Relaxed structures from a DFT study of SiClF2 adsorbed on Ni-terminated δ-Ni2Si(100) (axes b < a < c)

They can include metastable forms and reference structures, such as a clean host or a free molecule. Learned potentials proposed many of the starting structures, and made any amorphous part.

A slab (ClF2Ni48Si25), relaxed in rev-vdW-DF2 with the first 32 atoms held:
76
Lattice="10.2355 0 0 -0.551 10.2207 0 0 0 22.5" pbc="T T F"
Ni 0.311 1.679 6
Ni 7.85 4.234 6
Ni 5.154 6.789 6
Ni 2.457 9.344 6
Ni 4.737 0.949 6.646
Ni 2.041 3.504 6.646
Ni 9.58 6.059 6.646
Ni 6.883 8.614 6.646
Si 9.008 0.055 6.872
Si 6.311 2.61 6.872
Si 3.615 5.165 6.872
Si 0.918 7.72 6.872
Si 2.542 1.332 7.232
Si -0.155 3.887 7.232
Si 7.384 6.443 7.232
Si 4.687 8.998 7.232
Ni 8.507 2.226 7.459
Ni 5.81 4.782 7.459
Ni 3.114 7.337 7.459
Ni 0.417 9.892 7.459
Ni 6.777 0.401 8.104
Ni 4.081 2.956 8.104
Ni 1.384 5.511 8.104
Ni 8.923 8.067 8.104
Ni 0.762 2.154 8.508
Ni 8.3 4.709 8.508
Ni 5.604 7.264 8.508
Ni 2.907 9.819 8.508
Ni 9.268 0.329 9.154
Ni 6.571 2.884 9.154
Ni 3.874 5.439 9.154
Ni 1.178 7.994 9.154
Si 4.992 1.225 9.34
Si 2.3 3.777 9.345
Si 9.845 6.329 9.335
Si 7.137 8.886 9.294
Si 8.729 2.462 9.795
Si 6.033 5.015 9.794
Si 3.337 7.573 9.791
Si 0.638 10.123 9.79
Ni 2.772 1.576 9.927
Ni 0.08 4.133 9.923
Ni 7.621 6.683 9.895
Ni 4.913 9.242 9.925
Ni 7.173 0.837 10.532
Ni 4.489 3.398 10.54
Ni 1.804 5.952 10.544
Ni 9.338 8.478 10.58
Ni 0.345 1.722 11.042
Ni 7.893 4.27 11.042
Ni 2.496 9.39 11.046
Ni 5.185 6.82 11.065
Ni 6.862 8.576 11.495
Ni 4.727 0.924 11.567
Ni 2.017 3.48 11.575
Ni 9.553 6.04 11.566
Si 8.385 10.208 12.149
Ni 8.477 2.202 12.233
Ni 5.786 4.732 12.223
Si 7.368 6.412 12.203
Ni 3.079 7.318 12.225
Ni 0.392 9.87 12.21
Si 2.53 1.315 12.252
Si 6.239 2.513 12.313
Si -0.175 3.872 12.254
Si 3.548 5.097 12.274
Si 0.834 7.645 12.275
Si 4.68 8.983 12.262
Ni 6.779 0.321 12.91
Ni 4.038 2.916 12.903
Ni 1.343 5.471 12.899
Ni 8.858 8.038 12.968
Si 6.683 9.943 14.972
Cl 8.285 8.404 15.143
F 5.549 9.198 15.837
F 7.834 0.823 15.978

A slab (ClF2Ni48Si25), relaxed in rev-vdW-DF2 with the first 32 atoms held:
76
Lattice="10.2355 0 0 -0.551 10.2207 0 0 0 22.5" pbc="T T F"
Ni 0.311 1.679 6
Ni 7.85 4.234 6
Ni 5.154 6.789 6
Ni 2.457 9.344 6
Ni 4.737 0.949 6.646
Ni 2.041 3.504 6.646
Ni 9.58 6.059 6.646
Ni 6.883 8.614 6.646
Si 9.008 0.055 6.872
Si 6.311 2.61 6.872
Si 3.615 5.165 6.872
Si 0.918 7.72 6.872
Si 2.542 1.332 7.232
Si -0.155 3.887 7.232
Si 7.384 6.443 7.232
Si 4.687 8.998 7.232
Ni 8.507 2.226 7.459
Ni 5.81 4.782 7.459
Ni 3.114 7.337 7.459
Ni 0.417 9.892 7.459
Ni 6.777 0.401 8.104
Ni 4.081 2.956 8.104
Ni 1.384 5.511 8.104
Ni 8.923 8.067 8.104
Ni 0.762 2.154 8.508
Ni 8.3 4.709 8.508
Ni 5.604 7.264 8.508
Ni 2.907 9.819 8.508
Ni 9.268 0.329 9.154
Ni 6.571 2.884 9.154
Ni 3.874 5.439 9.154
Ni 1.178 7.994 9.154
Si 5.003 1.218 9.335
Si 2.295 3.775 9.295
Si 9.835 6.336 9.34
Si 7.142 8.887 9.345
Si 8.73 2.463 9.791
Si 6.032 5.013 9.79
Si 3.335 7.572 9.795
Si 0.639 10.126 9.794
Ni 2.778 1.573 9.895
Ni 0.071 4.131 9.925
Ni 7.614 6.686 9.926
Ni 4.922 9.243 9.923
Ni 7.197 0.841 10.545
Ni 1.78 5.947 10.532
Ni 9.331 8.508 10.54
Ni 4.495 3.367 10.58
Ni 7.889 4.28 11.046
Ni 5.188 6.832 11.042
Ni 2.499 9.38 11.042
Ni 0.342 1.71 11.065
Ni 2.02 3.466 11.495
Ni 4.711 0.929 11.566
Ni 9.569 6.035 11.567
Ni 6.859 8.59 11.575
Si 2.525 1.302 12.203
Ni 8.472 2.207 12.225
Ni 5.786 4.759 12.211
Si 3.543 5.097 12.152
Ni 3.084 7.312 12.232
Ni 0.393 9.842 12.223
Si 6.226 2.534 12.276
Si -0.163 3.872 12.261
Si 7.372 6.425 12.252
Si 0.845 7.623 12.314
Si 4.667 8.982 12.254
Si 8.39 10.207 12.274
Ni 6.736 0.36 12.899
Ni 1.385 5.431 12.91
Ni 8.88 8.026 12.903
Ni 4.016 2.927 12.968
Si 1.833 4.824 14.971
Cl 3.44 3.292 15.144
F 0.697 4.071 15.827
F 2.42 5.924 15.985

A slab (ClF2Ni48Si25), relaxed in rev-vdW-DF2 with the first 32 atoms held:
76
Lattice="10.2355 0 0 -0.551 10.2207 0 0 0 22.5" pbc="T T F"
Ni 0.311 1.679 6
Ni 7.85 4.234 6
Ni 5.154 6.789 6
Ni 2.457 9.344 6
Ni 4.737 0.949 6.646
Ni 2.041 3.504 6.646
Ni 9.58 6.059 6.646
Ni 6.883 8.614 6.646
Si 9.008 0.055 6.872
Si 6.311 2.61 6.872
Si 3.615 5.165 6.872
Si 0.918 7.72 6.872
Si 2.542 1.332 7.232
Si -0.155 3.887 7.232
Si 7.384 6.443 7.232
Si 4.687 8.998 7.232
Ni 8.507 2.226 7.459
Ni 5.81 4.782 7.459
Ni 3.114 7.337 7.459
Ni 0.417 9.892 7.459
Ni 6.777 0.401 8.104
Ni 4.081 2.956 8.104
Ni 1.384 5.511 8.104
Ni 8.923 8.067 8.104
Ni 0.762 2.154 8.508
Ni 8.3 4.709 8.508
Ni 5.604 7.264 8.508
Ni 2.907 9.819 8.508
Ni 9.268 0.329 9.154
Ni 6.571 2.884 9.154
Ni 3.874 5.439 9.154
Ni 1.178 7.994 9.154
Si 9.844 6.328 9.324
Si 7.137 8.893 9.324
Si 4.988 1.227 9.358
Si 2.305 3.769 9.358
Si 8.73 2.476 9.784
Si 6.04 5.024 9.789
Si 3.351 7.573 9.784
Si 0.65 10.138 9.767
Ni 0.083 4.132 9.928
Ni 7.633 6.705 9.904
Ni 4.919 9.248 9.928
Ni 2.772 1.575 9.955
Ni 7.171 0.862 10.531
Ni 4.502 3.401 10.543
Ni 1.823 5.93 10.531
Ni 9.372 8.541 10.611
Ni 0.331 1.681 11.031
Ni 7.892 4.302 11.045
Ni 5.218 6.835 11.046
Ni 2.458 9.364 11.031
Ni 4.696 0.905 11.591
Ni 1.999 3.461 11.591
Ni 9.558 6.056 11.555
Ni 6.881 8.593 11.554
Si 8.947 0.013 12.139
Si 0.879 7.656 12.139
Ni 8.46 2.224 12.201
Ni 5.787 4.757 12.227
Si 7.382 6.44 12.233
Ni 3.113 7.29 12.201
Si 2.509 1.298 12.303
Si 6.22 2.533 12.282
Si -0.177 3.877 12.26
Si 3.544 5.07 12.282
Si 4.679 8.975 12.26
Ni 0.393 9.866 12.38
Ni 6.758 0.358 12.879
Ni 4.035 2.908 12.904
Ni 1.342 5.49 12.879
Ni 8.894 8.037 13.004
Si 0.263 9.736 14.559
F 0.293 0.822 15.335
Cl 9.084 8.248 15.304
F 1.591 9.287 15.342

A slab (ClF2Ni48Si25), relaxed in rev-vdW-DF2 with the first 32 atoms held:
76
Lattice="10.2355 0 0 -0.551 10.2207 0 0 0 22.5" pbc="T T F"
Ni 0.311 1.679 6
Ni 7.85 4.234 6
Ni 5.154 6.789 6
Ni 2.457 9.344 6
Ni 4.737 0.949 6.646
Ni 2.041 3.504 6.646
Ni 9.58 6.059 6.646
Ni 6.883 8.614 6.646
Si 9.008 0.055 6.872
Si 6.311 2.61 6.872
Si 3.615 5.165 6.872
Si 0.918 7.72 6.872
Si 2.542 1.332 7.232
Si -0.155 3.887 7.232
Si 7.384 6.443 7.232
Si 4.687 8.998 7.232
Ni 8.507 2.226 7.459
Ni 5.81 4.782 7.459
Ni 3.114 7.337 7.459
Ni 0.417 9.892 7.459
Ni 6.777 0.401 8.104
Ni 4.081 2.956 8.104
Ni 1.384 5.511 8.104
Ni 8.923 8.067 8.104
Ni 0.762 2.154 8.508
Ni 8.3 4.709 8.508
Ni 5.604 7.264 8.508
Ni 2.907 9.819 8.508
Ni 9.268 0.329 9.154
Ni 6.571 2.884 9.154
Ni 3.874 5.439 9.154
Ni 1.178 7.994 9.154
Si 7.133 8.871 9.23
Si 4.988 1.233 9.358
Si 2.295 3.785 9.369
Si 9.848 6.318 9.379
Si 8.748 2.488 9.751
Si 6.037 5.02 9.8
Si 3.334 7.578 9.796
Si 0.664 10.127 9.773
Ni 2.781 1.588 9.939
Ni 7.62 6.676 9.915
Ni 4.926 9.26 9.885
Ni 0.079 4.139 9.97
Ni 4.487 3.404 10.543
Ni 1.797 5.957 10.55
Ni 7.183 0.931 10.573
Ni 9.398 8.433 10.561
Ni 0.346 1.73 11.011
Ni 2.536 9.417 11.03
Ni 7.884 4.193 11.072
Ni 5.162 6.833 11.08
Ni 6.847 8.603 11.42
Ni 4.776 0.921 11.619
Ni 2.015 3.482 11.604
Ni 9.502 6.047 11.639
Si 9.02 0.034 11.765
Ni 5.774 4.756 12.219
Si 7.333 6.446 12.236
Ni 3.032 7.338 12.235
Si 4.676 8.969 12.208
Ni 0.438 9.866 12.194
Si 2.561 1.329 12.273
Si 6.27 2.536 12.263
Si -0.193 3.863 12.318
Si 3.535 5.118 12.294
Ni 8.509 2.161 12.419
Si 0.769 7.633 12.36
Ni 4.067 2.933 12.907
Ni 1.332 5.473 12.912
Ni 8.748 8.196 12.946
Ni 6.879 0.257 12.972
Si 8.675 1.37 14.456
Cl 7.555 9.326 14.742
F 10.157 1.209 15.057
F 7.829 1.958 15.684
